Relaxed structures from a DFT study of an adlayer of CH3C on Al-terminated RuAl(100)

They can include metastable forms and reference structures, such as a clean host or a free molecule. Learned potentials proposed many of the starting structures, and made any amorphous part.

A slab (Al48C2H3Ru36), relaxed in rev-vdW-DF2 with the first 48 atoms held:
89
Lattice="10.7907 0 0 -4.1503 9.9606 0 0 0 25" pbc="T T F"
Al 0 0 6
Al 4.15 0.83 6
Al 8.3 1.66 6
Al 1.66 2.49 6
Al 5.81 3.32 6
Al -0.83 4.15 6
Al 3.32 4.98 6
Al 7.471 5.81 6
Al 0.83 6.64 6
Al 4.98 7.471 6
Al -1.66 8.3 6
Al 2.49 9.131 6
Ru 2.075 0.415 7.496
Ru 6.225 1.245 7.496
Ru -0.415 2.075 7.496
Ru 3.735 2.905 7.496
Ru 7.886 3.735 7.496
Ru 1.245 4.565 7.496
Ru 5.395 5.395 7.496
Ru -1.245 6.225 7.496
Ru 2.905 7.056 7.496
Ru 7.055 7.886 7.496
Ru 0.415 8.716 7.496
Ru 4.565 9.546 7.496
Al 0 0 8.993
Al 4.15 0.83 8.993
Al 8.3 1.66 8.993
Al 1.66 2.49 8.993
Al 5.81 3.32 8.993
Al -0.83 4.15 8.993
Al 3.32 4.98 8.993
Al 7.471 5.81 8.993
Al 0.83 6.64 8.993
Al 4.98 7.471 8.993
Al -1.66 8.3 8.993
Al 2.49 9.131 8.993
Ru 2.075 0.415 10.489
Ru 6.225 1.245 10.489
Ru -0.415 2.075 10.489
Ru 3.735 2.905 10.489
Ru 7.886 3.735 10.489
Ru 1.245 4.565 10.489
Ru 5.395 5.395 10.489
Ru -1.245 6.225 10.489
Ru 2.905 7.056 10.489
Ru 7.055 7.886 10.489
Ru 0.415 8.716 10.489
Ru 4.565 9.546 10.489
Al -0.004 0.011 11.98
Al 4.149 0.829 11.967
Al 8.312 1.646 11.964
Al 1.654 2.488 11.975
Al 5.793 3.326 11.964
Al -0.815 4.148 11.985
Al 3.332 4.981 11.98
Al 7.463 5.823 11.985
Al 0.826 6.639 11.965
Al 4.981 7.464 11.975
Al -1.66 8.296 11.965
Al 2.49 9.129 11.967
Ru 7.886 3.735 13.437
Ru 2.074 0.421 13.518
Ru 6.224 1.243 13.515
Ru 3.74 2.903 13.532
Ru 1.237 4.563 13.536
Ru -1.25 6.218 13.491
Ru 2.911 7.057 13.517
Ru 7.057 7.877 13.536
Ru 0.415 8.716 13.548
Ru 4.561 9.549 13.532
Ru -0.423 2.1 13.58
Ru 5.422 5.398 13.58
Al 4.148 0.83 14.796
Al 8.284 1.693 14.783
Al 1.665 2.498 14.805
Al 5.847 3.317 14.783
Al 3.312 4.981 14.789
Al 0.821 6.625 14.769
Al 4.986 7.479 14.805
Al -1.671 8.286 14.769
Al 2.491 9.128 14.796
Al -4.146 9.954 14.789
Al -0.875 4.172 14.966
Al 7.507 5.777 14.965
C -1.572 5.735 15.929
C -1.028 6.552 17.081
H 0.089 6.634 17.133
H -1.384 7.615 17.132
H -1.329 6.102 18.044

A slab (Al48C2H3Ru36), relaxed in rev-vdW-DF2 with the first 48 atoms held:
89
Lattice="10.7907 0 0 -4.1503 9.9606 0 0 0 25" pbc="T T F"
Al 0 0 6
Al 4.15 0.83 6
Al 8.3 1.66 6
Al 1.66 2.49 6
Al 5.81 3.32 6
Al -0.83 4.15 6
Al 3.32 4.98 6
Al 7.471 5.81 6
Al 0.83 6.64 6
Al 4.98 7.471 6
Al -1.66 8.3 6
Al 2.49 9.131 6
Ru 2.075 0.415 7.496
Ru 6.225 1.245 7.496
Ru -0.415 2.075 7.496
Ru 3.735 2.905 7.496
Ru 7.886 3.735 7.496
Ru 1.245 4.565 7.496
Ru 5.395 5.395 7.496
Ru -1.245 6.225 7.496
Ru 2.905 7.056 7.496
Ru 7.055 7.886 7.496
Ru 0.415 8.716 7.496
Ru 4.565 9.546 7.496
Al 0 0 8.993
Al 4.15 0.83 8.993
Al 8.3 1.66 8.993
Al 1.66 2.49 8.993
Al 5.81 3.32 8.993
Al -0.83 4.15 8.993
Al 3.32 4.98 8.993
Al 7.471 5.81 8.993
Al 0.83 6.64 8.993
Al 4.98 7.471 8.993
Al -1.66 8.3 8.993
Al 2.49 9.131 8.993
Ru 2.075 0.415 10.489
Ru 6.225 1.245 10.489
Ru -0.415 2.075 10.489
Ru 3.735 2.905 10.489
Ru 7.886 3.735 10.489
Ru 1.245 4.565 10.489
Ru 5.395 5.395 10.489
Ru -1.245 6.225 10.489
Ru 2.905 7.056 10.489
Ru 7.055 7.886 10.489
Ru 0.415 8.716 10.489
Ru 4.565 9.546 10.489
Al 0.001 0.002 11.967
Al 4.15 0.835 11.965
Al 8.3 1.666 11.975
Al 1.665 2.492 11.965
Al 5.818 3.308 11.985
Al -0.842 4.15 11.98
Al 3.305 4.983 11.985
Al 7.488 5.805 11.964
Al 0.836 6.642 11.975
Al 4.969 7.484 11.964
Al -1.659 8.302 11.967
Al 2.494 9.12 11.98
Ru 5.396 5.396 13.436
Ru 2.075 0.415 13.548
Ru 6.224 1.254 13.536
Ru -0.421 2.074 13.518
Ru 3.74 2.912 13.491
Ru 1.253 4.567 13.536
Ru -1.25 6.228 13.532
Ru 7.057 7.888 13.515
Ru 0.416 8.71 13.517
Ru 4.569 9.542 13.532
Ru 7.859 3.732 13.58
Ru 2.912 7.031 13.579
Al -0.001 0.002 14.796
Al 4.161 0.844 14.769
Al 8.295 1.652 14.806
Al 1.669 2.506 14.769
Al -0.822 4.149 14.789
Al 7.434 5.814 14.783
Al 0.825 6.632 14.805
Al 4.997 7.438 14.783
Al -1.658 8.301 14.796
Al 2.486 9.137 14.789
Al 5.773 3.353 14.967
Al 3.365 4.96 14.964
C 4.062 3.399 15.93
H 3.866 1.526 17.143
H 2.393 2.508 17.13
C 3.512 2.587 17.084
H 3.806 3.044 18.046

A slab (Al48C2H3Ru36), relaxed in rev-vdW-DF2 with the first 48 atoms held:
89
Lattice="10.7907 0 0 -4.1503 9.9606 0 0 0 25" pbc="T T F"
Al 0 0 6
Al 4.15 0.83 6
Al 8.3 1.66 6
Al 1.66 2.49 6
Al 5.81 3.32 6
Al -0.83 4.15 6
Al 3.32 4.98 6
Al 7.471 5.81 6
Al 0.83 6.64 6
Al 4.98 7.471 6
Al -1.66 8.3 6
Al 2.49 9.131 6
Ru 2.075 0.415 7.496
Ru 6.225 1.245 7.496
Ru -0.415 2.075 7.496
Ru 3.735 2.905 7.496
Ru 7.886 3.735 7.496
Ru 1.245 4.565 7.496
Ru 5.395 5.395 7.496
Ru -1.245 6.225 7.496
Ru 2.905 7.056 7.496
Ru 7.055 7.886 7.496
Ru 0.415 8.716 7.496
Ru 4.565 9.546 7.496
Al 0 0 8.993
Al 4.15 0.83 8.993
Al 8.3 1.66 8.993
Al 1.66 2.49 8.993
Al 5.81 3.32 8.993
Al -0.83 4.15 8.993
Al 3.32 4.98 8.993
Al 7.471 5.81 8.993
Al 0.83 6.64 8.993
Al 4.98 7.471 8.993
Al -1.66 8.3 8.993
Al 2.49 9.131 8.993
Ru 2.075 0.415 10.489
Ru 6.225 1.245 10.489
Ru -0.415 2.075 10.489
Ru 3.735 2.905 10.489
Ru 7.886 3.735 10.489
Ru 1.245 4.565 10.489
Ru 5.395 5.395 10.489
Ru -1.245 6.225 10.489
Ru 2.905 7.056 10.489
Ru 7.055 7.886 10.489
Ru 0.415 8.716 10.489
Ru 4.565 9.546 10.489
Al 4.144 0.828 11.975
Al 8.283 1.666 11.964
Al 1.675 2.488 11.985
Al 5.822 3.32 11.98
Al -0.838 4.163 11.985
Al 3.316 4.979 11.965
Al 7.471 5.804 11.975
Al 0.83 6.636 11.965
Al 4.98 7.469 11.966
Al -1.664 8.311 11.98
Al 2.489 9.129 11.966
Al -4.139 9.947 11.964
Ru -0.415 2.075 13.437
Ru 6.23 1.242 13.532
Ru 3.727 2.903 13.536
Ru 1.24 4.558 13.491
Ru 5.401 5.396 13.518
Ru -1.244 6.217 13.536
Ru 2.906 7.056 13.548
Ru 7.051 7.889 13.532
Ru 0.414 8.721 13.518
Ru 4.564 9.543 13.515
Ru 2.068 0.44 13.58
Ru 7.912 3.738 13.58
Al 10.774 0.032 14.783
Al 4.155 0.838 14.805
Al 8.337 1.657 14.783
Al 5.803 3.321 14.789
Al 3.311 4.965 14.769
Al 7.476 5.818 14.805
Al 0.819 6.626 14.769
Al 4.981 7.468 14.796
Al -1.656 8.294 14.789
Al 2.488 9.131 14.796
Al 1.616 2.511 14.966
Al -0.793 4.117 14.966
C 0.917 4.073 15.93
C 1.462 4.887 17.084
H 2.58 4.967 17.135
H 1.109 5.951 17.137
H 1.161 4.436 18.046

A slab (Al48C2H3Ru36), relaxed in rev-vdW-DF2 with the first 48 atoms held:
89
Lattice="10.7907 0 0 -4.1503 9.9606 0 0 0 25" pbc="T T F"
Al 0 0 6
Al 4.15 0.83 6
Al 8.3 1.66 6
Al 1.66 2.49 6
Al 5.81 3.32 6
Al -0.83 4.15 6
Al 3.32 4.98 6
Al 7.471 5.81 6
Al 0.83 6.64 6
Al 4.98 7.471 6
Al -1.66 8.3 6
Al 2.49 9.131 6
Ru 2.075 0.415 7.496
Ru 6.225 1.245 7.496
Ru -0.415 2.075 7.496
Ru 3.735 2.905 7.496
Ru 7.886 3.735 7.496
Ru 1.245 4.565 7.496
Ru 5.395 5.395 7.496
Ru -1.245 6.225 7.496
Ru 2.905 7.056 7.496
Ru 7.055 7.886 7.496
Ru 0.415 8.716 7.496
Ru 4.565 9.546 7.496
Al 0 0 8.993
Al 4.15 0.83 8.993
Al 8.3 1.66 8.993
Al 1.66 2.49 8.993
Al 5.81 3.32 8.993
Al -0.83 4.15 8.993
Al 3.32 4.98 8.993
Al 7.471 5.81 8.993
Al 0.83 6.64 8.993
Al 4.98 7.471 8.993
Al -1.66 8.3 8.993
Al 2.49 9.131 8.993
Ru 2.075 0.415 10.489
Ru 6.225 1.245 10.489
Ru -0.415 2.075 10.489
Ru 3.735 2.905 10.489
Ru 7.886 3.735 10.489
Ru 1.245 4.565 10.489
Ru 5.395 5.395 10.489
Ru -1.245 6.225 10.489
Ru 2.905 7.056 10.489
Ru 7.055 7.886 10.489
Ru 0.415 8.716 10.489
Ru 4.565 9.546 10.489
Al 8.303 1.66 11.94
Al -0.834 4.153 11.946
Al 0.831 6.638 11.94
Al 2.495 9.128 11.946
Al 0.03 0.006 11.97
Al 4.135 0.84 11.985
Al 1.676 2.48 12.003
Al 5.777 3.314 11.969
Al 3.326 4.951 11.97
Al 7.465 5.814 11.956
Al 4.986 7.467 11.957
Al -1.667 8.334 11.97
Ru 6.257 1.243 13.499
Ru -0.439 2.078 13.501
Ru 7.878 3.738 13.501
Ru 1.233 4.586 13.501
Ru 5.391 5.389 13.521
Ru -1.25 6.231 13.501
Ru 2.91 7.052 13.504
Ru 7.06 7.893 13.521
Ru 0.429 8.687 13.498
Ru 4.57 9.542 13.504
Ru 2.113 0.47 13.702
Ru 3.699 2.85 13.7
Al 10.756 0.002 14.775
Al 4.369 0.684 14.826
Al 8.304 1.661 14.775
Al 5.845 3.321 14.774
Al -0.872 4.178 14.762
Al 3.305 5.011 14.776
Al 7.466 5.814 14.777
Al 0.831 6.637 14.775
Al 4.984 7.468 14.779
Al -1.647 8.268 14.774
Al 2.522 9.11 14.765
Al 1.386 2.672 14.94
C 2.867 1.691 15.533
C 3.245 1.446 17.01
H 4.165 0.842 17.213
H 2.43 0.916 17.535
H 3.41 2.405 17.531

A slab (Al48C6H9Ru36), relaxed in rev-vdW-DF2 with the first 48 atoms held:
99
Lattice="10.7907 0 0 -4.1503 9.9606 0 0 0 25" pbc="T T F"
Al 0 0 6
Al 4.15 0.83 6
Al 8.3 1.66 6
Al 1.66 2.49 6
Al 5.81 3.32 6
Al -0.83 4.15 6
Al 3.32 4.98 6
Al 7.471 5.81 6
Al 0.83 6.64 6
Al 4.98 7.471 6
Al -1.66 8.3 6
Al 2.49 9.131 6
Ru 2.075 0.415 7.496
Ru 6.225 1.245 7.496
Ru -0.415 2.075 7.496
Ru 3.735 2.905 7.496
Ru 7.886 3.735 7.496
Ru 1.245 4.565 7.496
Ru 5.395 5.395 7.496
Ru -1.245 6.225 7.496
Ru 2.905 7.056 7.496
Ru 7.055 7.886 7.496
Ru 0.415 8.716 7.496
Ru 4.565 9.546 7.496
Al 0 0 8.993
Al 4.15 0.83 8.993
Al 8.3 1.66 8.993
Al 1.66 2.49 8.993
Al 5.81 3.32 8.993
Al -0.83 4.15 8.993
Al 3.32 4.98 8.993
Al 7.471 5.81 8.993
Al 0.83 6.64 8.993
Al 4.98 7.471 8.993
Al -1.66 8.3 8.993
Al 2.49 9.131 8.993
Ru 2.075 0.415 10.489
Ru 6.225 1.245 10.489
Ru -0.415 2.075 10.489
Ru 3.735 2.905 10.489
Ru 7.886 3.735 10.489
Ru 1.245 4.565 10.489
Ru 5.395 5.395 10.489
Ru -1.245 6.225 10.489
Ru 2.905 7.056 10.489
Ru 7.055 7.886 10.489
Ru 0.415 8.716 10.489
Ru 4.565 9.546 10.489
Al 0.045 0.015 11.996
Al 4.153 0.83 11.999
Al 8.292 1.679 11.964
Al 1.677 2.476 11.992
Al 5.787 3.302 11.992
Al -0.841 4.149 11.955
Al 3.332 4.952 11.962
Al 7.439 5.813 11.962
Al 0.842 6.636 11.951
Al 4.988 7.45 11.956
Al -1.672 8.358 11.974
Al 2.474 9.131 11.953
Ru -0.437 2.118 13.444
Ru 1.257 4.556 13.429
Ru -1.271 6.241 13.41
Ru 4.579 9.541 13.415
Ru 7.906 3.74 13.55
Ru 5.386 5.386 13.516
Ru 2.894 7.039 13.509
Ru 0.435 8.653 13.536
Ru 2.099 0.487 13.644
Ru 6.288 1.237 13.552
Ru 7.04 7.921 13.564
Ru 3.69 2.842 13.703
Al 4.335 0.686 14.817
Al 5.845 3.321 14.787
Al 3.295 4.999 14.765
Al 7.476 5.823 14.77
Al 4.952 7.485 14.774
Al -1.649 8.278 14.758
Al 2.552 9.102 14.771
Al 10.742 0.037 14.935
Al 8.377 1.62 14.916
Al -0.879 4.282 14.922
Al 0.775 6.546 14.856
Al 1.193 2.712 15.113
C 2.758 1.705 15.435
C 0.836 4.734 15.815
C 10.107 1.601 15.926
H 4.176 0.673 16.945
C 3.256 1.325 16.851
H 2.633 5.332 17.034
C 1.677 4.749 17.11
H 2.48 0.756 17.392
C -0.55 2.141 17.36
H 3.515 2.223 17.439
H -0.972 3.151 17.517
H 1.969 3.761 17.508
H 0.486 2.173 17.75
H 1.12 5.254 17.919
H 9.689 1.462 18.035

A slab (Al48C6H9Ru36), relaxed in rev-vdW-DF2 with the first 48 atoms held:
99
Lattice="10.7907 0 0 -4.1503 9.9606 0 0 0 25" pbc="T T F"
Al 0 0 6
Al 4.15 0.83 6
Al 8.3 1.66 6
Al 1.66 2.49 6
Al 5.81 3.32 6
Al -0.83 4.15 6
Al 3.32 4.98 6
Al 7.471 5.81 6
Al 0.83 6.64 6
Al 4.98 7.471 6
Al -1.66 8.3 6
Al 2.49 9.131 6
Ru 2.075 0.415 7.496
Ru 6.225 1.245 7.496
Ru -0.415 2.075 7.496
Ru 3.735 2.905 7.496
Ru 7.886 3.735 7.496
Ru 1.245 4.565 7.496
Ru 5.395 5.395 7.496
Ru -1.245 6.225 7.496
Ru 2.905 7.056 7.496
Ru 7.055 7.886 7.496
Ru 0.415 8.716 7.496
Ru 4.565 9.546 7.496
Al 0 0 8.993
Al 4.15 0.83 8.993
Al 8.3 1.66 8.993
Al 1.66 2.49 8.993
Al 5.81 3.32 8.993
Al -0.83 4.15 8.993
Al 3.32 4.98 8.993
Al 7.471 5.81 8.993
Al 0.83 6.64 8.993
Al 4.98 7.471 8.993
Al -1.66 8.3 8.993
Al 2.49 9.131 8.993
Ru 2.075 0.415 10.489
Ru 6.225 1.245 10.489
Ru -0.415 2.075 10.489
Ru 3.735 2.905 10.489
Ru 7.886 3.735 10.489
Ru 1.245 4.565 10.489
Ru 5.395 5.395 10.489
Ru -1.245 6.225 10.489
Ru 2.905 7.056 10.489
Ru 7.055 7.886 10.489
Ru 0.415 8.716 10.489
Ru 4.565 9.546 10.489
Al 0.031 0 11.963
Al 4.151 0.828 11.999
Al 8.309 1.651 11.951
Al 1.68 2.48 11.992
Al 5.753 3.309 11.974
Al -0.833 4.161 11.955
Al 3.324 4.933 11.996
Al 7.456 5.838 11.962
Al 0.81 6.641 11.963
Al 5.002 7.471 11.956
Al -1.653 8.329 11.992
Al 2.483 9.145 11.953
Ru -0.401 2.068 13.43
Ru 7.861 3.753 13.41
Ru 1.197 4.569 13.443
Ru 2.915 7.045 13.416
Ru 6.291 1.251 13.536
Ru -1.242 6.205 13.549
Ru 7.06 7.897 13.516
Ru 4.576 9.562 13.509
Ru 3.678 2.856 13.644
Ru 5.356 5.396 13.564
Ru 0.446 8.661 13.552
Ru 2.116 0.481 13.703
Al 10.764 0.016 14.766
Al 4.354 0.716 14.816
Al 5.835 3.318 14.758
Al 7.46 5.801 14.77
Al 4.957 7.491 14.774
Al -1.648 8.268 14.787
Al 2.54 9.085 14.771
Al 8.367 1.748 14.856
Al -0.971 4.146 14.922
Al 3.267 5.011 14.935
Al 0.896 6.585 14.915
Al 1.275 2.838 15.113
C 2.807 1.779 15.435
C -0.729 2.39 15.816
C 1.578 4.994 15.926
H 4.305 0.87 16.946
C 3.348 1.468 16.852
H 10.205 0.504 17.037
C -0.419 1.611 17.112
H 2.62 0.884 17.441
H 3.575 2.403 17.393
C 1.127 4.671 17.361
H 0.604 1.725 17.512
H 0.031 4.668 17.514
H 1.498 3.708 17.76
H 9.689 1.93 17.919
H 1.534 5.448 18.032

A slab (Al48C6H9Ru36), relaxed in rev-vdW-DF2 with the first 48 atoms held:
99
Lattice="10.7907 0 0 -4.1503 9.9606 0 0 0 25" pbc="T T F"
Al 0 0 6
Al 4.15 0.83 6
Al 8.3 1.66 6
Al 1.66 2.49 6
Al 5.81 3.32 6
Al -0.83 4.15 6
Al 3.32 4.98 6
Al 7.471 5.81 6
Al 0.83 6.64 6
Al 4.98 7.471 6
Al -1.66 8.3 6
Al 2.49 9.131 6
Ru 2.075 0.415 7.496
Ru 6.225 1.245 7.496
Ru -0.415 2.075 7.496
Ru 3.735 2.905 7.496
Ru 7.886 3.735 7.496
Ru 1.245 4.565 7.496
Ru 5.395 5.395 7.496
Ru -1.245 6.225 7.496
Ru 2.905 7.056 7.496
Ru 7.055 7.886 7.496
Ru 0.415 8.716 7.496
Ru 4.565 9.546 7.496
Al 0 0 8.993
Al 4.15 0.83 8.993
Al 8.3 1.66 8.993
Al 1.66 2.49 8.993
Al 5.81 3.32 8.993
Al -0.83 4.15 8.993
Al 3.32 4.98 8.993
Al 7.471 5.81 8.993
Al 0.83 6.64 8.993
Al 4.98 7.471 8.993
Al -1.66 8.3 8.993
Al 2.49 9.131 8.993
Ru 2.075 0.415 10.489
Ru 6.225 1.245 10.489
Ru -0.415 2.075 10.489
Ru 3.735 2.905 10.489
Ru 7.886 3.735 10.489
Ru 1.245 4.565 10.489
Ru 5.395 5.395 10.489
Ru -1.245 6.225 10.489
Ru 2.905 7.056 10.489
Ru 7.055 7.886 10.489
Ru 0.415 8.716 10.489
Ru 4.565 9.546 10.489
Al 4.138 0.837 11.99
Al 8.285 1.654 11.987
Al 1.676 2.487 11.96
Al 5.823 3.306 11.96
Al -0.839 4.164 11.96
Al 3.296 5.005 11.977
Al 7.481 5.802 11.99
Al 0.862 6.628 11.977
Al 4.968 7.48 11.991
Al -1.679 8.307 11.96
Al 2.503 9.122 11.991
Al 6.641 9.944 11.987
Ru -0.41 2.084 13.424
Ru 5.388 5.394 13.438
Ru 0.416 8.708 13.438
Ru 6.226 1.25 13.487
Ru 3.734 2.912 13.504
Ru 1.247 4.568 13.537
Ru -1.239 6.227 13.504
Ru 7.06 7.888 13.486
Ru 4.547 9.519 13.511
Ru 2.062 0.411 13.587
Ru 7.887 3.722 13.587
Ru 2.935 7.1 13.678
Al 1.648 2.489 14.788
Al 5.79 3.306 14.78
Al -0.827 4.139 14.788
Al 3.355 4.971 14.799
Al 0.808 6.669 14.799
Al -1.665 8.276 14.78
Al 10.762 0.017 14.912
Al 4.125 0.8 14.908
Al 8.327 1.641 14.912
Al 7.452 5.776 14.908
Al 5.073 7.479 14.993
Al 2.462 9.219 14.993
C 9.064 0.108 15.896
C 5.828 0.85 15.862
C 6.845 7.368 15.861
H 5.725 2.771 17.013
H -2.133 8.015 17.012
C 6.157 1.728 17.056
C -3.262 8.01 17.056
C 4.521 9.48 17.245
H 7.237 1.877 17.265
H -3.542 9.063 17.265
H 4.908 8.459 17.435
H 3.43 9.446 17.436
H 9.098 0.156 18.044
H 5.715 1.303 17.976
H 7.308 7.437 17.975

A slab (Al48C6H9Ru36), relaxed in rev-vdW-DF2 with the first 48 atoms held:
99
Lattice="10.7907 0 0 -4.1503 9.9606 0 0 0 25" pbc="T T F"
Al 0 0 6
Al 4.15 0.83 6
Al 8.3 1.66 6
Al 1.66 2.49 6
Al 5.81 3.32 6
Al -0.83 4.15 6
Al 3.32 4.98 6
Al 7.471 5.81 6
Al 0.83 6.64 6
Al 4.98 7.471 6
Al -1.66 8.3 6
Al 2.49 9.131 6
Ru 2.075 0.415 7.496
Ru 6.225 1.245 7.496
Ru -0.415 2.075 7.496
Ru 3.735 2.905 7.496
Ru 7.886 3.735 7.496
Ru 1.245 4.565 7.496
Ru 5.395 5.395 7.496
Ru -1.245 6.225 7.496
Ru 2.905 7.056 7.496
Ru 7.055 7.886 7.496
Ru 0.415 8.716 7.496
Ru 4.565 9.546 7.496
Al 0 0 8.993
Al 4.15 0.83 8.993
Al 8.3 1.66 8.993
Al 1.66 2.49 8.993
Al 5.81 3.32 8.993
Al -0.83 4.15 8.993
Al 3.32 4.98 8.993
Al 7.471 5.81 8.993
Al 0.83 6.64 8.993
Al 4.98 7.471 8.993
Al -1.66 8.3 8.993
Al 2.49 9.131 8.993
Ru 2.075 0.415 10.489
Ru 6.225 1.245 10.489
Ru -0.415 2.075 10.489
Ru 3.735 2.905 10.489
Ru 7.886 3.735 10.489
Ru 1.245 4.565 10.489
Ru 5.395 5.395 10.489
Ru -1.245 6.225 10.489
Ru 2.905 7.056 10.489
Ru 7.055 7.886 10.489
Ru 0.415 8.716 10.489
Ru 4.565 9.546 10.489
Al 0.007 0.018 11.987
Al 4.142 0.805 11.987
Al 8.309 1.648 11.982
Al 1.646 2.477 11.987
Al 5.806 3.32 11.96
Al -0.816 4.147 11.982
Al 3.321 4.985 11.98
Al 7.469 5.815 11.96
Al 0.822 6.64 11.968
Al 4.976 7.468 11.98
Al -1.64 8.317 11.987
Al 2.487 9.138 11.968
Ru 3.726 2.894 13.441
Ru 7.881 3.739 13.434
Ru 7.062 7.898 13.442
Ru -0.389 2.058 13.506
Ru 1.235 4.567 13.476
Ru 2.914 7.05 13.49
Ru 0.416 8.715 13.538
Ru 4.56 9.554 13.476
Ru 6.244 1.246 13.582
Ru 5.388 5.4 13.567
Ru -1.239 6.207 13.582
Ru 2.031 0.444 13.671
Al 4.151 0.855 14.8
Al 5.801 3.321 14.768
Al 7.466 5.819 14.769
Al 0.89 6.62 14.792
Al -1.683 8.29 14.8
Al 2.532 9.083 14.793
Al 8.327 1.676 14.909
Al -0.833 4.119 14.909
Al 3.331 4.972 14.903
Al 4.992 7.463 14.903
Al 1.638 2.582 14.991
Al 6.547 9.947 14.991
C -0.946 2.428 15.899
C 1.744 4.35 15.859
C 4.956 9.168 15.858
H 1.118 6.178 17.002
H 3.025 9.044 16.998
C 1.113 5.048 17.053
C 4.068 9.481 17.051
H 8.064 0.597 17.273
C -0.384 2.054 17.266
H 0.06 4.777 17.275
H -0.358 0.967 17.472
H 0.633 2.44 17.467
H -1.035 2.494 18.046
H 1.695 4.835 17.969
H 4.485 9.026 17.968

A slab (Al48C8H12Ru36), relaxed in rev-vdW-DF2 with the first 48 atoms held:
104
Lattice="10.7907 0 0 -4.1503 9.9606 0 0 0 25" pbc="T T F"
Al 0 0 6
Al 4.15 0.83 6
Al 8.3 1.66 6
Al 1.66 2.49 6
Al 5.81 3.32 6
Al -0.83 4.15 6
Al 3.32 4.98 6
Al 7.471 5.81 6
Al 0.83 6.64 6
Al 4.98 7.471 6
Al -1.66 8.3 6
Al 2.49 9.131 6
Ru 2.075 0.415 7.496
Ru 6.225 1.245 7.496
Ru -0.415 2.075 7.496
Ru 3.735 2.905 7.496
Ru 7.886 3.735 7.496
Ru 1.245 4.565 7.496
Ru 5.395 5.395 7.496
Ru -1.245 6.225 7.496
Ru 2.905 7.056 7.496
Ru 7.055 7.886 7.496
Ru 0.415 8.716 7.496
Ru 4.565 9.546 7.496
Al 0 0 8.993
Al 4.15 0.83 8.993
Al 8.3 1.66 8.993
Al 1.66 2.49 8.993
Al 5.81 3.32 8.993
Al -0.83 4.15 8.993
Al 3.32 4.98 8.993
Al 7.471 5.81 8.993
Al 0.83 6.64 8.993
Al 4.98 7.471 8.993
Al -1.66 8.3 8.993
Al 2.49 9.131 8.993
Ru 2.075 0.415 10.489
Ru 6.225 1.245 10.489
Ru -0.415 2.075 10.489
Ru 3.735 2.905 10.489
Ru 7.886 3.735 10.489
Ru 1.245 4.565 10.489
Ru 5.395 5.395 10.489
Ru -1.245 6.225 10.489
Ru 2.905 7.056 10.489
Ru 7.055 7.886 10.489
Ru 0.415 8.716 10.489
Ru 4.565 9.546 10.489
Al 0.824 6.644 11.946
Al 0.024 0.016 11.977
Al 4.144 0.828 12.008
Al 8.321 1.652 11.955
Al 1.676 2.478 11.995
Al 5.743 3.311 11.977
Al -0.831 4.151 11.96
Al 3.326 4.943 11.995
Al 7.455 5.822 11.953
Al 4.986 7.468 11.971
Al -1.638 8.341 11.982
Al 2.49 9.142 11.955
Ru 7.85 3.741 13.404
Ru 1.201 4.582 13.435
Ru 2.927 7.051 13.445
Ru 7.066 7.911 13.437
Ru -0.375 2.061 13.467
Ru -1.241 6.224 13.531
Ru 0.438 8.672 13.539
Ru 4.575 9.571 13.458
Ru 6.3 1.256 13.559
Ru 3.659 2.847 13.646
Ru 5.36 5.404 13.581
Ru 2.071 0.473 13.754
Al 7.46 5.829 14.743
Al 4.368 0.709 14.823
Al 5.821 3.319 14.765
Al 0.917 6.586 14.809
Al -1.672 8.265 14.783
Al 2.572 9.073 14.769
Al 8.398 1.717 14.893
Al -0.985 4.174 14.871
Al 3.284 5.014 14.941
Al 4.996 7.486 14.898
Al 6.549 9.926 14.965
Al 1.27 2.877 15.223
C 2.789 1.741 15.394
C -0.803 2.487 15.874
C 1.574 4.768 15.861
C 4.941 9.206 15.85
C 3.305 1.438 16.823
H 4.26 0.834 16.939
H 3.012 9.117 17.005
C 4.059 9.543 17.043
C 0.887 5.418 17.078
H 0.781 6.54 17.076
H 8.058 0.665 17.248
C -0.344 2.095 17.293
H -0.137 5.044 17.281
H 2.562 0.857 17.396
H -0.209 1.007 17.447
H 3.52 2.378 17.361
H 0.597 2.579 17.629
H 9.678 2.414 18.021
H 1.496 5.223 17.978
H 4.481 9.105 17.966
